Relaxed structures: P-3m1 TiSe2(0001) on Pnma LaYO3(110)

6 cells of TiSe2(0001) on 1 of LaYO3(110), with [1-100] along [001]; the film is strained by −1.9% and −4.5% in the plane and +2.3% along its normal. The learned potential PET-MAD placed the film on the substrate, for up to three pairs of terminations. DFT then relaxed up to 6 Å on each side of the interface, with the rest of the substrate held and the rest of the film rigid, and the same atoms of each slab alone.

The interface (16 La, 48 O, 24 Se, 12 Ti and 16 Y atoms), relaxed in r2SCAN+rVV10:
116
Lattice="5.8676 0 0 0 10.437 0 0 0 44.8" pbc="T T F"
La 0.001 0.406 6.744
O 0.98 8.805 7.067
O 3.73 0.076 7.15
O 5.114 2.582 7.43
Y 3.115 2.029 8.122
Y 0.057 7.206 8.159
O 1.216 0.8 8.672
La 2.731 9.196 8.903
O 2.197 3.803 9.01
O 4.95 5.612 9.322
O 1.75 7.033 9.383
La 0.004 3.44 9.475
O 5.052 8.65 9.492
O 4.035 1.315 9.909
Y 2.986 5.399 10.373
Y 5.862 0.146 10.538
O 1.8 9.455 11.094
O 0.74 2.078 11.447
La 0.102 7.219 11.501
O 4.045 3.841 11.668
O 1.202 5.166 11.803
La 3.013 1.761 11.99
O 3.699 6.891 12.012
O 4.741 10.002 12.328
Y 0 3.62 12.945
Y 2.934 8.839 12.945
O 1.126 7.676 13.562
O 2.17 0.339 13.884
La 2.841 5.522 13.934
O 4.741 2.061 14.115
O 1.808 3.412 14.244
La 5.774 10.388 14.425
O 5.104 5.134 14.476
O 4.06 8.234 14.798
Y 2.934 1.853 15.415
Y 0 7.071 15.415
O 1.808 5.908 16.031
La 0.093 3.754 16.404
O 0.764 9.008 16.354
O 4.06 0.294 16.585
O 1.126 1.644 16.714
O 3.697 3.366 16.945
La 3.027 8.621 16.895
O 4.741 6.466 17.268
Y 0 0.085 17.884
Y 2.934 5.303 17.884
O 1.126 4.141 18.501
O 2.17 7.24 18.824
La 2.841 1.986 18.874
O 4.741 8.963 19.055
O 1.808 10.313 19.184
O 5.104 1.599 19.415
La 5.774 6.853 19.365
O 4.06 4.698 19.738
Y 0 3.536 20.354
Y 2.934 8.754 20.354
O 1.78 2.361 20.966
La 0.087 0.179 21.323
O 0.781 5.457 21.316
O 4.148 7.22 21.507
O 1.127 8.531 21.641
La 3.059 5.163 21.829
O 3.672 10.306 21.821
O 4.707 2.948 22.18
Y 2.934 1.785 22.732
Y 0.071 6.965 22.93
O 1.138 0.623 23.433
La 2.949 8.933 23.784
O 4.691 5.355 23.91
O 2.052 6.714 23.929
O 2.196 3.631 24.003
O 5.141 8.539 24.292
La 5.69 3.179 24.361
O 4.215 1.104 24.512
Y 3.055 5.234 25.205
Y 0.164 10.301 25.219
O 2.195 9.774 25.815
O 0.69 1.832 26.16
O 4.069 3.647 26.213
La 2.894 1.637 26.326
Se 4.852 5.384 28.829
Se 1.926 7.154 28.828
Se 4.871 1.916 28.916
Se 1.906 3.655 28.872
Se 4.842 8.908 28.859
Se 1.889 0.156 28.952
Ti 5.807 3.67 30.44
Ti 2.893 5.404 30.406
Ti 5.821 7.128 30.393
Ti 5.802 0.18 30.512
Ti 2.878 1.925 30.481
Ti 2.892 8.869 30.463
Se 3.828 0.172 32.048
Se 0.903 1.944 32.035
Se 3.84 3.684 32.007
Se 0.917 5.417 31.977
Se 3.857 7.126 31.985
Se 0.906 8.846 32.007
Se 1.86 0.186 35.055
Se 4.794 1.926 35.055
Se 1.86 3.665 35.055
Se 4.794 5.405 35.055
Se 1.86 7.144 35.055
Se 4.794 8.884 35.055
Ti 5.759 0.176 36.617
Ti 2.825 1.915 36.617
Ti 5.759 3.655 36.617
Ti 2.825 5.394 36.617
Ti 5.759 7.134 36.617
Ti 2.825 8.873 36.617
Se 3.791 0.185 38.178
Se 0.857 1.925 38.178
Se 3.791 3.664 38.178
Se 0.857 5.404 38.178
Se 3.791 7.143 38.178
Se 0.857 8.883 38.178

The strained slab of P-3m1 TiSe2(0001) alone (24 Se and 12 Ti atoms), relaxed in r2SCAN+rVV10:
36
Lattice="5.8676 0 0 0 10.437 0 0 0 22.4" pbc="T T F"
Se 1.933 0.197 6.469
Se 4.866 1.937 6.469
Se 1.933 3.677 6.469
Se 4.867 5.416 6.47
Se 1.933 7.155 6.47
Se 4.866 8.895 6.469
Ti 5.828 0.201 8.041
Ti 2.894 1.942 8.041
Ti 5.828 3.68 8.04
Ti 2.894 5.421 8.041
Ti 5.828 7.159 8.041
Ti 2.894 8.9 8.041
Se 3.864 0.198 9.605
Se 0.93 1.938 9.604
Se 3.864 3.677 9.605
Se 0.93 5.417 9.605
Se 3.863 7.156 9.605
Se 0.929 8.896 9.605
Se 1.891 0.199 12.678
Se 4.825 1.938 12.678
Se 1.891 3.678 12.678
Se 4.825 5.417 12.678
Se 1.891 7.157 12.678
Se 4.825 8.896 12.678
Ti 5.79 0.188 14.24
Ti 2.857 1.927 14.24
Ti 5.79 3.667 14.24
Ti 2.857 5.406 14.24
Ti 5.79 7.146 14.24
Ti 2.857 8.885 14.24
Se 3.823 0.198 15.802
Se 0.889 1.937 15.802
Se 3.823 3.677 15.802
Se 0.889 5.416 15.802
Se 3.823 7.156 15.802
Se 0.889 8.895 15.802
